Relaxed structures from a DFT study of the etch step (*Si)2(*SiF)SiF + HF(g) → (*Si)(*SiF)SiF2 + *SiH (HF breaking the Si-Si back bond; doped with P; P in place of a subsurface Si, two bonds from the site) on Si(100)-(2×1), with one F on each dimer atom

They can include metastable forms, forms that only their symmetry keeps from distorting, and reference structures, such as a clean host or a free molecule. Many lattices were held, and may come from another functional. Learned potentials proposed many of the starting structures, and made any amorphous part.

A slab (8 F, 16 H, 1 P and 55 Si atoms, net moment 1 μB), relaxed in r2SCAN+rVV10 with the first 32 atoms held:
80
Lattice="10.8715 0 0 0 10.8715 0 0 0 22.5" pbc="T T F"
H 0.806 0.806 6.004
H 6.24 0.804 6
H 1.912 1.912 6.004
H 7.35 1.914 6
H 3.523 3.523 6.004
H 8.957 3.522 6
H 4.63 4.63 6.004
H 10.068 4.632 6
H 0.804 6.24 6
H 6.241 6.241 6.004
H 1.914 7.35 6
H 7.348 7.348 6.004
H 3.522 8.957 6
H 8.959 8.959 6.004
H 4.632 10.068 6
H 10.066 10.066 6.004
Si 0 0 6.927
Si 5.436 0 6.927
Si 2.718 2.718 6.927
Si 8.154 2.718 6.927
Si 0 5.436 6.927
Si 5.436 5.436 6.927
Si 2.718 8.154 6.927
Si 8.154 8.154 6.927
Si 4.077 1.359 8.286
Si 9.513 1.359 8.286
Si 1.359 4.077 8.286
Si 6.795 4.077 8.286
Si 4.077 6.795 8.286
Si 9.513 6.795 8.286
Si 1.359 9.513 8.286
Si 6.795 9.513 8.286
Si 8.139 0.013 9.636
Si 5.465 2.698 9.641
Si 10.858 2.733 9.636
Si 8.174 5.406 9.641
Si 2.697 5.466 9.64
Si 0.013 8.138 9.636
Si 5.406 8.174 9.64
Si 2.733 10.859 9.636
Si 1.361 1.362 10.923
Si 4.065 4.065 10.913
Si 6.807 6.807 10.913
Si 9.511 9.51 10.923
Si 6.797 1.351 11.046
Si 9.521 4.075 11.046
Si 1.351 6.797 11.046
Si 4.074 9.521 11.046
Si 0 0 12.244
P 5.435 5.437 12.163
Si 2.719 2.719 12.256
Si 8.153 8.153 12.257
Si 5.436 0 12.436
Si 8.153 2.719 12.41
Si 0 5.436 12.436
Si 2.718 8.154 12.411
Si 6.711 4.161 13.605
Si 4.16 6.712 13.606
Si 9.562 1.31 13.704
Si 4.019 1.402 13.703
Si 1.401 4.019 13.704
Si 9.471 6.853 13.704
Si 6.853 9.471 13.704
Si 1.31 9.562 13.705
Si 4.927 3.231 14.834
Si 3.231 4.928 14.834
Si 7.641 5.945 14.834
Si 5.945 7.642 14.835
Si 2.209 0.5 14.897
Si 0.499 2.209 14.897
Si 10.372 8.663 14.898
Si 8.663 10.373 14.898
F 5.427 2.902 16.321
F 2.904 5.427 16.323
F 7.969 5.445 16.322
F 5.446 7.969 16.323
F 2.604 0.118 16.404
F 0.114 2.603 16.403
F 10.755 8.268 16.404
F 8.267 10.755 16.404

A slab (9 F, 17 H, 1 P and 55 Si atoms, net moment 1 μB), relaxed in r2SCAN+rVV10 with the first 32 atoms held:
82
Lattice="10.8715 0 0 0 10.8715 0 0 0 25" pbc="T T F"
H 0.806 0.806 6.004
H 6.24 0.804 6
H 1.912 1.912 6.004
H 7.35 1.914 6
H 3.523 3.523 6.004
H 8.957 3.522 6
H 4.63 4.63 6.004
H 10.068 4.632 6
H 0.804 6.24 6
H 6.241 6.241 6.004
H 1.914 7.35 6
H 7.348 7.348 6.004
H 3.522 8.957 6
H 8.959 8.959 6.004
H 4.632 10.068 6
H 10.066 10.066 6.004
Si 0 0 6.927
Si 5.436 0 6.927
Si 2.718 2.718 6.927
Si 8.154 2.718 6.927
Si 0 5.436 6.927
Si 5.436 5.436 6.927
Si 2.718 8.154 6.927
Si 8.154 8.154 6.927
Si 4.077 1.359 8.286
Si 9.513 1.359 8.286
Si 1.359 4.077 8.286
Si 6.795 4.077 8.286
Si 4.077 6.795 8.286
Si 9.513 6.795 8.286
Si 1.359 9.513 8.286
Si 6.795 9.513 8.286
Si 8.137 0.013 9.636
Si 5.466 2.696 9.641
Si 10.859 2.734 9.636
Si 8.174 5.407 9.639
Si 2.699 5.465 9.64
Si 0.013 8.139 9.637
Si 5.404 8.175 9.64
Si 2.734 10.858 9.636
Si 1.363 1.362 10.922
Si 4.068 4.067 10.913
Si 6.807 6.808 10.912
Si 9.512 9.514 10.923
Si 6.795 1.347 11.048
Si 9.523 4.077 11.045
Si 1.355 6.8 11.043
Si 4.073 9.519 11.047
Si 0.003 0.002 12.246
P 5.435 5.441 12.161
Si 2.725 2.717 12.257
Si 8.151 8.157 12.255
Si 8.154 2.717 12.404
Si 0.004 5.441 12.431
Si 2.716 8.156 12.415
Si 5.435 10.865 12.44
Si 6.713 4.159 13.594
Si 4.164 6.719 13.613
Si 9.561 1.312 13.703
Si 4.014 1.391 13.71
Si 1.395 4.015 13.699
Si 9.476 6.858 13.696
Si 6.85 9.466 13.713
Si 1.305 9.564 13.711
Si 4.936 3.221 14.826
Si 3.241 4.912 14.803
Si 7.655 5.935 14.819
Si 5.96 7.625 14.843
Si 2.202 0.496 14.91
Si 0.497 2.207 14.899
Si 10.368 8.667 14.9
Si 8.661 10.376 14.897
F 2.697 8.016 15.855
F 5.434 2.911 16.32
F 2.912 5.435 16.314
F 7.986 5.428 16.305
F 2.586 0.154 16.428
F 0.124 2.611 16.408
H 2.708 7.262 16.407
F 5.517 7.907 16.359
F 10.711 8.261 16.415
F 8.266 10.766 16.403

A slab (9 F, 17 H, 1 P and 55 Si atoms, net moment 1 μB), relaxed in r2SCAN+rVV10 with the first 32 atoms held:
82
Lattice="10.8715 0 0 0 10.8715 0 0 0 25" pbc="T T F"
H 0.806 0.806 6.004
H 6.24 0.804 6
H 1.912 1.912 6.004
H 7.35 1.914 6
H 3.523 3.523 6.004
H 8.957 3.522 6
H 4.63 4.63 6.004
H 10.068 4.632 6
H 0.804 6.24 6
H 6.241 6.241 6.004
H 1.914 7.35 6
H 7.348 7.348 6.004
H 3.522 8.957 6
H 8.959 8.959 6.004
H 4.632 10.068 6
H 10.066 10.066 6.004
Si 0 0 6.927
Si 5.436 0 6.927
Si 2.718 2.718 6.927
Si 8.154 2.718 6.927
Si 0 5.436 6.927
Si 5.436 5.436 6.927
Si 2.718 8.154 6.927
Si 8.154 8.154 6.927
Si 4.077 1.359 8.286
Si 9.513 1.359 8.286
Si 1.359 4.077 8.286
Si 6.795 4.077 8.286
Si 4.077 6.795 8.286
Si 9.513 6.795 8.286
Si 1.359 9.513 8.286
Si 6.795 9.513 8.286
Si 8.138 0.013 9.636
Si 5.466 2.696 9.64
Si 10.859 2.734 9.636
Si 8.176 5.405 9.641
Si 2.697 5.467 9.64
Si 0.013 8.138 9.636
Si 5.406 8.174 9.639
Si 2.734 10.858 9.637
Si 1.359 1.36 10.923
Si 4.064 4.065 10.91
Si 6.805 6.805 10.913
Si 9.512 9.512 10.922
Si 6.798 1.35 11.045
Si 9.527 4.077 11.046
Si 1.353 6.8 11.047
Si 4.073 9.517 11.045
P 5.431 5.438 12.161
Si 0.002 10.868 12.246
Si 2.717 2.719 12.256
Si 8.155 8.15 12.256
Si 8.159 2.718 12.404
Si 0.007 5.439 12.439
Si 2.715 8.157 12.415
Si 5.434 10.868 12.431
Si 6.715 4.159 13.591
Si 4.154 6.709 13.613
Si 9.565 1.312 13.702
Si 4.016 1.394 13.698
Si 1.406 4.022 13.712
Si 9.48 6.859 13.707
Si 6.858 9.477 13.702
Si 1.31 9.567 13.714
Si 4.94 3.217 14.817
Si 3.25 4.91 14.839
Si 7.651 5.936 14.823
Si 5.961 7.629 14.805
Si 2.208 0.503 14.905
Si 0.499 2.211 14.899
Si 10.376 8.669 14.909
Si 8.667 10.378 14.9
F 2.868 8.171 15.867
F 5.444 2.891 16.305
F 7.962 5.438 16.316
F 5.444 7.948 16.319
F 2.607 0.161 16.421
F 0.112 2.601 16.407
F 2.973 5.355 16.356
H 3.613 8.139 16.43
F 10.724 8.28 16.424
F 8.266 10.758 16.407

A slab (9 F, 17 H, 1 P and 55 Si atoms, net moment 1 μB), relaxed in r2SCAN+rVV10 with the first 32 atoms held:
82
Lattice="10.8715 0 0 0 10.8715 0 0 0 25" pbc="T T F"
H 0.806 0.806 6.004
H 6.24 0.804 6
H 1.912 1.912 6.004
H 7.35 1.914 6
H 3.523 3.523 6.004
H 8.957 3.522 6
H 4.63 4.63 6.004
H 10.068 4.632 6
H 0.804 6.24 6
H 6.241 6.241 6.004
H 1.914 7.35 6
H 7.348 7.348 6.004
H 3.522 8.957 6
H 8.959 8.959 6.004
H 4.632 10.068 6
H 10.066 10.066 6.004
Si 0 0 6.927
Si 5.436 0 6.927
Si 2.718 2.718 6.927
Si 8.154 2.718 6.927
Si 0 5.436 6.927
Si 5.436 5.436 6.927
Si 2.718 8.154 6.927
Si 8.154 8.154 6.927
Si 4.077 1.359 8.286
Si 9.513 1.359 8.286
Si 1.359 4.077 8.286
Si 6.795 4.077 8.286
Si 4.077 6.795 8.286
Si 9.513 6.795 8.286
Si 1.359 9.513 8.286
Si 6.795 9.513 8.286
Si 8.138 0.015 9.634
Si 5.465 2.698 9.641
Si 10.859 2.733 9.637
Si 8.175 5.406 9.64
Si 2.698 5.465 9.641
Si 0.015 8.136 9.636
Si 5.404 8.175 9.64
Si 2.733 10.858 9.637
Si 1.363 1.362 10.926
Si 4.061 4.061 10.916
Si 6.806 6.807 10.911
Si 9.512 9.513 10.917
Si 6.798 1.351 11.047
Si 9.525 4.078 11.047
Si 1.351 6.793 11.048
Si 4.074 9.52 11.047
P 5.436 5.436 12.163
Si 8.154 8.156 12.247
Si 0.003 10.868 12.244
Si 2.712 2.724 12.265
Si 5.436 0 12.436
Si 8.157 2.72 12.407
Si 0.005 5.432 12.445
Si 2.718 8.151 12.411
Si 6.713 4.156 13.604
Si 4.159 6.708 13.608
Si 9.565 1.31 13.7
Si 4.018 1.399 13.703
Si 1.396 4.015 13.728
Si 9.477 6.865 13.693
Si 6.855 9.471 13.7
Si 1.309 9.557 13.709
Si 4.926 3.229 14.831
Si 3.231 4.925 14.843
Si 7.646 5.956 14.801
Si 5.944 7.641 14.831
Si 2.212 0.493 14.899
Si 0.499 2.196 14.91
Si 10.365 8.669 14.904
Si 8.66 10.379 14.893
F 10.72 5.353 16.009
F 5.437 2.905 16.318
F 2.941 5.43 16.336
F 8.04 5.454 16.3
F 5.453 7.963 16.323
F 2.605 0.111 16.407
F 0.104 2.524 16.43
F 10.719 8.299 16.424
F 8.266 10.763 16.401
H 9.944 5.288 16.522

A slab (9 F, 17 H, 1 P and 55 Si atoms, net moment 1 μB), relaxed in r2SCAN+rVV10 with the first 32 atoms held:
82
Lattice="10.8715 0 0 0 10.8715 0 0 0 25" pbc="T T F"
H 0.806 0.806 6.004
H 6.24 0.804 6
H 1.912 1.912 6.004
H 7.35 1.914 6
H 3.523 3.523 6.004
H 8.957 3.522 6
H 4.63 4.63 6.004
H 10.068 4.632 6
H 0.804 6.24 6
H 6.241 6.241 6.004
H 1.914 7.35 6
H 7.348 7.348 6.004
H 3.522 8.957 6
H 8.959 8.959 6.004
H 4.632 10.068 6
H 10.066 10.066 6.004
Si 0 0 6.927
Si 5.436 0 6.927
Si 2.718 2.718 6.927
Si 8.154 2.718 6.927
Si 0 5.436 6.927
Si 5.436 5.436 6.927
Si 2.718 8.154 6.927
Si 8.154 8.154 6.927
Si 4.077 1.359 8.286
Si 9.513 1.359 8.286
Si 1.359 4.077 8.286
Si 6.795 4.077 8.286
Si 4.077 6.795 8.286
Si 9.513 6.795 8.286
Si 1.359 9.513 8.286
Si 6.795 9.513 8.286
Si 8.137 0.017 9.635
Si 5.467 2.698 9.64
Si 10.855 2.734 9.637
Si 8.173 5.405 9.641
Si 2.701 5.465 9.64
Si 0.015 8.138 9.636
Si 5.406 8.172 9.642
Si 2.735 10.855 9.636
Si 1.359 1.359 10.916
Si 4.068 4.065 10.913
Si 6.804 6.803 10.916
Si 9.512 9.515 10.916
Si 6.799 1.355 11.049
Si 9.515 4.073 11.049
Si 1.356 6.797 11.045
Si 4.077 9.519 11.048
Si 0 0 12.243
Si 2.715 2.716 12.244
P 5.44 5.429 12.176
Si 8.153 8.159 12.245
Si 5.434 0.006 12.435
Si 8.146 2.724 12.423
Si 0.003 5.435 12.427
Si 2.726 8.148 12.415
Si 6.707 4.16 13.641
Si 4.165 6.703 13.62
Si 9.563 1.311 13.705
Si 4.014 1.41 13.695
Si 1.403 4.015 13.69
Si 9.476 6.861 13.681
Si 6.86 9.48 13.697
Si 1.313 9.561 13.702
Si 7.672 5.95 14.841
Si 5.969 7.643 14.816
Si 2.211 0.5 14.891
Si 0.503 2.21 14.893
Si 4.912 3.223 14.864
Si 3.211 4.926 14.851
Si 10.376 8.661 14.89
Si 8.669 10.373 14.899
F 5.422 2.787 16.316
F 2.753 5.476 16.288
F 8.114 5.473 16.304
F 5.45 8.004 16.315
F 2.607 0.114 16.398
F 0.128 2.605 16.402
F 10.754 8.261 16.398
F 8.275 10.744 16.41
F 5.406 5.45 16.971
H 5.21 6.321 17.237

A slab (9 F, 17 H, 1 P and 55 Si atoms, net moment 1 μB), relaxed in r2SCAN+rVV10 with the first 32 atoms held:
82
Lattice="10.8715 0 0 0 10.8715 0 0 0 25" pbc="T T F"
H 0.806 0.806 6.004
H 6.24 0.804 6
H 1.912 1.912 6.004
H 7.35 1.914 6
H 3.523 3.523 6.004
H 8.957 3.522 6
H 4.63 4.63 6.004
H 10.068 4.632 6
H 0.804 6.24 6
H 6.241 6.241 6.004
H 1.914 7.35 6
H 7.348 7.348 6.004
H 3.522 8.957 6
H 8.959 8.959 6.004
H 4.632 10.068 6
H 10.066 10.066 6.004
Si 0 0 6.927
Si 5.436 0 6.927
Si 2.718 2.718 6.927
Si 8.154 2.718 6.927
Si 0 5.436 6.927
Si 5.436 5.436 6.927
Si 2.718 8.154 6.927
Si 8.154 8.154 6.927
Si 4.077 1.359 8.286
Si 9.513 1.359 8.286
Si 1.359 4.077 8.286
Si 6.795 4.077 8.286
Si 4.077 6.795 8.286
Si 9.513 6.795 8.286
Si 1.359 9.513 8.286
Si 6.795 9.513 8.286
Si 8.139 0.012 9.637
Si 5.468 2.696 9.638
Si 10.858 2.734 9.636
Si 8.174 5.406 9.64
Si 2.696 5.467 9.64
Si 0.012 8.139 9.636
Si 5.406 8.174 9.641
Si 2.734 10.856 9.635
Si 1.362 1.359 10.92
Si 4.068 4.065 10.906
Si 6.809 6.809 10.914
Si 9.509 9.508 10.926
Si 6.796 1.349 11.046
Si 9.524 4.079 11.045
Si 1.346 6.797 11.047
Si 4.074 9.52 11.047
Si 0.002 -0.001 12.245
Si 2.722 2.718 12.247
P 5.434 5.437 12.158
Si 8.159 8.146 12.265
Si 8.154 2.721 12.403
Si 10.868 5.44 12.442
Si 2.715 8.153 12.41
Si 5.436 10.868 12.437
Si 6.712 4.161 13.595
Si 4.158 6.711 13.603
Si 9.556 1.309 13.7
Si 4.017 1.4 13.7
Si 1.409 4.022 13.691
Si 9.47 6.849 13.725
Si 6.853 9.469 13.705
Si 1.304 9.558 13.71
Si 4.93 3.23 14.822
Si 3.235 4.922 14.83
Si 7.634 5.939 14.838
Si 5.942 7.638 14.832
Si 2.208 0.496 14.899
Si 0.505 2.21 14.866
Si 10.369 8.663 14.914
Si 8.661 10.373 14.9
F 10.805 5.317 16.029
F 5.432 2.906 16.312
F 2.93 5.401 16.329
F 7.914 5.415 16.329
F 5.436 7.965 16.318
F 2.596 0.13 16.412
F 0.115 2.665 16.383
F 10.75 8.318 16.431
F 8.273 10.767 16.407
H 10.755 4.534 16.534

A slab (9 F, 17 H, 1 P and 55 Si atoms, net moment 1 μB), relaxed in r2SCAN+rVV10 with the first 32 atoms held:
82
Lattice="10.8715 0 0 0 10.8715 0 0 0 25" pbc="T T F"
H 0.806 0.806 6.004
H 6.24 0.804 6
H 1.912 1.912 6.004
H 7.35 1.914 6
H 3.523 3.523 6.004
H 8.957 3.522 6
H 4.63 4.63 6.004
H 10.068 4.632 6
H 0.804 6.24 6
H 6.241 6.241 6.004
H 1.914 7.35 6
H 7.348 7.348 6.004
H 3.522 8.957 6
H 8.959 8.959 6.004
H 4.632 10.068 6
H 10.066 10.066 6.004
Si 0 0 6.927
Si 5.436 0 6.927
Si 2.718 2.718 6.927
Si 8.154 2.718 6.927
Si 0 5.436 6.927
Si 5.436 5.436 6.927
Si 2.718 8.154 6.927
Si 8.154 8.154 6.927
Si 4.077 1.359 8.286
Si 9.513 1.359 8.286
Si 1.359 4.077 8.286
Si 6.795 4.077 8.286
Si 4.077 6.795 8.286
Si 9.513 6.795 8.286
Si 1.359 9.513 8.286
Si 6.795 9.513 8.286
Si 8.138 0.017 9.635
Si 5.466 2.708 9.64
Si 10.86 2.73 9.628
Si 8.148 5.417 9.632
Si 2.701 5.469 9.641
Si 0.026 8.138 9.634
Si 5.403 8.171 9.647
Si 2.742 10.837 9.644
Si 1.369 1.353 10.907
Si 4.077 4.085 10.918
Si 6.79 6.806 10.938
Si 9.525 9.516 10.907
Si 6.794 1.362 11.041
Si 9.492 4.07 10.997
Si 1.361 6.797 11.055
Si 4.072 9.489 11.079
Si 0.015 -0.001 12.239
Si 2.722 2.723 12.218
P 5.424 5.441 12.227
Si 8.166 8.167 12.233
Si 5.429 0.018 12.425
Si 8.166 2.725 12.399
Si 10.812 5.441 12.364
Si 2.729 8.107 12.485
Si 1.306 3.984 13.571
Si 6.757 4.172 13.623
Si 9.588 1.327 13.694
Si 4 1.422 13.682
Si 9.48 6.871 13.679
Si 6.907 9.534 13.655
Si 1.319 9.571 13.717
Si 4.225 6.727 13.755
H 2.239 4.924 14.25
Si 7.674 5.987 14.849
Si 6.041 7.755 14.842
Si 2.208 0.521 14.904
Si 0.503 2.235 14.904
Si 5.079 3.094 14.89
Si 10.379 8.671 14.893
Si 8.691 10.4 14.892
Si 3.991 5.11 15.533
F 5.786 2.478 16.195
F 8.058 5.48 16.318
F 5.556 8.223 16.297
F 2.612 0.154 16.411
F 0.116 2.654 16.4
F 2.68 5.137 16.432
F 10.751 8.264 16.399
F 8.284 10.768 16.397
F 5.119 5.575 16.582

A slab (9 F, 17 H, 1 P and 55 Si atoms, net moment 1 μB), relaxed in r2SCAN+rVV10 with the first 32 atoms held:
82
Lattice="10.8715 0 0 0 10.8715 0 0 0 25" pbc="T T F"
H 0.806 0.806 6.004
H 6.24 0.804 6
H 1.912 1.912 6.004
H 7.35 1.914 6
H 3.523 3.523 6.004
H 8.958 3.522 6
H 4.63 4.63 6.004
H 10.068 4.632 6
H 0.804 6.24 6
H 6.241 6.241 6.004
H 7.348 7.348 6.004
H 1.914 7.35 6
H 3.522 8.958 6
H 8.959 8.959 6.004
H 4.632 10.068 6
H 10.066 10.066 6.004
Si 0 0 6.927
Si 5.436 0 6.927
Si 2.718 2.718 6.927
Si 8.154 2.718 6.927
Si 0 5.436 6.927
Si 5.436 5.436 6.927
Si 2.718 8.154 6.927
Si 8.154 8.154 6.927
Si 4.077 1.359 8.286
Si 9.513 1.359 8.286
Si 1.359 4.077 8.286
Si 6.795 4.077 8.286
Si 4.077 6.795 8.286
Si 9.513 6.795 8.286
Si 1.359 9.513 8.286
Si 6.795 9.513 8.286
Si 2.722 0.012 9.63
Si 8.136 0.013 9.637
Si 5.455 2.696 9.64
Si 10.861 2.735 9.646
Si 8.2 5.394 9.643
Si 2.694 5.462 9.641
Si 0.013 8.127 9.636
Si 5.408 8.175 9.632
Si 1.367 1.382 10.95
Si 4.048 4.054 10.918
Si 6.825 6.804 10.888
Si 9.509 9.501 10.914
Si 6.788 1.351 11.045
Si 4.078 9.55 11.006
Si 9.548 4.076 11.081
Si 1.346 6.786 11.055
P 5.454 5.443 12.109
Si 10.861 10.865 12.229
Si 2.719 2.733 12.318
Si 8.154 8.14 12.255
Si 2.704 8.211 12.346
Si 8.132 2.723 12.409
Si 5.428 10.861 12.432
Si 0.039 5.426 12.51
Si 4.209 6.808 13.458
Si 6.677 4.178 13.589
Si 9.505 1.261 13.669
Si 4.011 1.364 13.725
Si 9.46 6.843 13.72
Si 6.828 9.438 13.7
Si 1.292 9.557 13.692
Si 1.396 3.964 13.836
H 3.344 5.711 13.989
Si 7.618 5.935 14.838
Si 5.916 7.62 14.848
Si 2.174 0.473 14.918
Si 0.401 2.126 14.905
Si 5.024 3.116 14.899
Si 10.362 8.657 14.9
Si 8.631 10.345 14.896
Si 3.024 4.248 15.56
F 5.802 2.618 16.214
F 7.937 5.42 16.322
F 3.133 5.643 16.323
F 5.383 7.955 16.318
F 2.568 0.057 16.414
F 10.782 2.488 16.387
F 10.76 8.272 16.405
F 8.249 10.742 16.401
F 2.56 3.234 16.714
